Relaxed structures from a DFT study of CH2 adsorbed on bare Mo(110)

They can include metastable forms and reference structures, such as a clean host or a free molecule. Learned potentials proposed many of the starting structures, and made any amorphous part.

A slab (CH2Mo64), relaxed in rev-vdW-DF2 with the first 32 atoms held:
67
Lattice="10.9054 0 0 -3.6351 10.2817 0 0 0 24.0312" pbc="T T F"
Mo 0.909 1.286 5.007
Mo 3.635 1.286 5.007
Mo 6.361 1.286 5.007
Mo 9.088 1.286 5.007
Mo 0 3.856 5.007
Mo 2.727 3.856 5.007
Mo 5.453 3.856 5.007
Mo 8.179 3.856 5.007
Mo -0.909 6.426 5.007
Mo 1.817 6.426 5.007
Mo 4.544 6.426 5.007
Mo 7.27 6.426 5.007
Mo -1.817 8.997 5.007
Mo 0.909 8.997 5.007
Mo 3.635 8.997 5.007
Mo 6.361 8.997 5.007
Mo 0 0 7.232
Mo 2.727 0 7.232
Mo 5.453 0 7.232
Mo 8.179 0 7.232
Mo -0.909 2.57 7.232
Mo 1.817 2.57 7.232
Mo 4.544 2.57 7.232
Mo 7.27 2.57 7.232
Mo -1.817 5.141 7.232
Mo 0.909 5.141 7.232
Mo 3.635 5.141 7.232
Mo 6.361 5.141 7.232
Mo -2.727 7.711 7.232
Mo 0 7.711 7.232
Mo 2.727 7.711 7.232
Mo 5.453 7.711 7.232
Mo 3.631 1.266 9.441
Mo 7.29 6.443 9.434
Mo 0.907 1.286 9.467
Mo 6.357 1.284 9.472
Mo 9.082 1.291 9.468
Mo 0.001 3.857 9.46
Mo 2.734 3.854 9.472
Mo 5.449 3.862 9.463
Mo 8.174 3.862 9.479
Mo -0.904 6.427 9.465
Mo 1.825 6.425 9.464
Mo 4.559 6.425 9.474
Mo -1.814 9.001 9.467
Mo 0.912 8.994 9.466
Mo 3.636 8.994 9.464
Mo 6.361 8.997 9.469
Mo 2.736 0.001 11.592
Mo 5.453 0.014 11.598
Mo 8.172 0.005 11.602
Mo 7.325 2.548 11.626
Mo -0.911 2.578 11.604
Mo 1.809 2.568 11.588
Mo 4.543 2.569 11.627
Mo -1.817 5.139 11.604
Mo 0.923 5.128 11.598
Mo 6.396 5.152 11.64
Mo 0.004 7.708 11.596
Mo 2.74 7.701 11.597
Mo 5.45 7.707 11.597
Mo 8.175 7.696 11.593
Mo -3.629 10.271 11.597
Mo 3.617 5.132 11.66
C 5.077 4.146 13.077
H 5.084 3.077 13.512
H 5.104 4.742 14.008

A slab (CH2Mo64), relaxed in vdW-DF2 with the first 32 atoms held:
67
Lattice="11.1831 0 0 -3.7277 10.5435 0 0 0 24.6432" pbc="T T F"
Mo 0.932 1.318 5.134
Mo 3.727 1.318 5.134
Mo 6.523 1.318 5.134
Mo 9.319 1.318 5.134
Mo 0 3.954 5.134
Mo 2.796 3.954 5.134
Mo 5.592 3.954 5.134
Mo 8.387 3.954 5.134
Mo -0.932 6.59 5.134
Mo 1.864 6.59 5.134
Mo 4.66 6.59 5.134
Mo 7.456 6.59 5.134
Mo -1.864 9.226 5.134
Mo 0.932 9.226 5.134
Mo 3.727 9.226 5.134
Mo 6.523 9.226 5.134
Mo 0 0 7.417
Mo 2.796 0 7.417
Mo 5.592 0 7.417
Mo 8.387 0 7.417
Mo -0.932 2.636 7.417
Mo 1.864 2.636 7.417
Mo 4.66 2.636 7.417
Mo 7.456 2.636 7.417
Mo -1.864 5.272 7.417
Mo 0.932 5.272 7.417
Mo 3.727 5.272 7.417
Mo 6.523 5.272 7.417
Mo -2.796 7.907 7.417
Mo 0 7.907 7.417
Mo 2.796 7.907 7.417
Mo 5.592 7.907 7.417
Mo 0.932 1.317 9.711
Mo 3.732 1.304 9.694
Mo 6.518 1.315 9.716
Mo 9.319 1.319 9.704
Mo 0 3.956 9.705
Mo 2.803 3.951 9.718
Mo 5.587 3.959 9.724
Mo 8.38 3.965 9.724
Mo -0.927 6.592 9.709
Mo 1.867 6.591 9.701
Mo 4.681 6.584 9.72
Mo 7.479 6.603 9.674
Mo -1.859 9.232 9.711
Mo 0.933 9.224 9.711
Mo 3.728 9.222 9.708
Mo 6.524 9.223 9.713
Mo 2.809 0.003 11.893
Mo 5.584 0.025 11.896
Mo -0.924 2.636 11.902
Mo 1.849 2.624 11.885
Mo 4.658 2.639 11.945
Mo 7.54 2.582 11.896
Mo 0.939 5.259 11.894
Mo 3.669 5.266 11.937
Mo 9.302 5.273 11.9
Mo 0.004 7.902 11.892
Mo 2.807 7.897 11.888
Mo 5.595 7.896 11.892
Mo 8.385 7.889 11.89
Mo 4.659 10.54 11.901
Mo 7.459 10.529 11.894
Mo 6.551 5.282 11.977
C 5.122 4.367 13.434
H 5.316 3.375 13.916
H 4.822 5.01 14.273

A slab (CH2Mo64), relaxed in RPBE with the first 32 atoms held:
67
Lattice="10.9969 0 0 -3.6656 10.3679 0 0 0 24.2328" pbc="T T F"
Mo 0.917 1.297 5.049
Mo 3.665 1.297 5.049
Mo 6.415 1.297 5.049
Mo 9.164 1.297 5.049
Mo 0 3.888 5.049
Mo 2.749 3.888 5.049
Mo 5.499 3.888 5.049
Mo 8.247 3.888 5.049
Mo -0.917 6.48 5.049
Mo 1.833 6.48 5.049
Mo 4.582 6.48 5.049
Mo 7.331 6.48 5.049
Mo -1.833 9.072 5.049
Mo 0.917 9.072 5.049
Mo 3.665 9.072 5.049
Mo 6.415 9.072 5.049
Mo 0 0 7.293
Mo 2.749 0 7.293
Mo 5.499 0 7.293
Mo 8.247 0 7.293
Mo -0.917 2.592 7.293
Mo 1.833 2.592 7.293
Mo 4.582 2.592 7.293
Mo 7.331 2.592 7.293
Mo -1.833 5.184 7.293
Mo 0.917 5.184 7.293
Mo 3.665 5.184 7.293
Mo 6.415 5.184 7.293
Mo -2.749 7.776 7.293
Mo 0 7.776 7.293
Mo 2.749 7.776 7.293
Mo 5.499 7.776 7.293
Mo 0.915 1.296 9.55
Mo 3.662 1.276 9.523
Mo 0.001 3.89 9.543
Mo 5.494 3.895 9.548
Mo -0.912 6.482 9.548
Mo 1.841 6.478 9.547
Mo 7.352 6.498 9.515
Mo -1.829 9.076 9.549
Mo 0.919 9.069 9.549
Mo 3.666 9.069 9.547
Mo 6.41 1.295 9.555
Mo 9.158 1.301 9.55
Mo 2.757 3.886 9.555
Mo 8.242 3.895 9.562
Mo 4.599 6.479 9.557
Mo 6.415 9.072 9.551
Mo 2.759 0.002 11.685
Mo 5.499 0.019 11.693
Mo 8.24 0.005 11.696
Mo -0.919 2.599 11.697
Mo 1.823 2.59 11.681
Mo 4.582 2.597 11.725
Mo 7.392 2.566 11.719
Mo 0.932 5.17 11.69
Mo 6.441 5.191 11.744
Mo 9.159 5.183 11.697
Mo 0.003 7.773 11.689
Mo 2.763 7.766 11.689
Mo 5.494 7.771 11.691
Mo 8.244 7.758 11.685
Mo -3.66 10.356 11.69
Mo 3.65 5.17 11.759
C 5.1 4.202 13.194
H 5.149 3.12 13.598
H 5.084 4.765 14.143
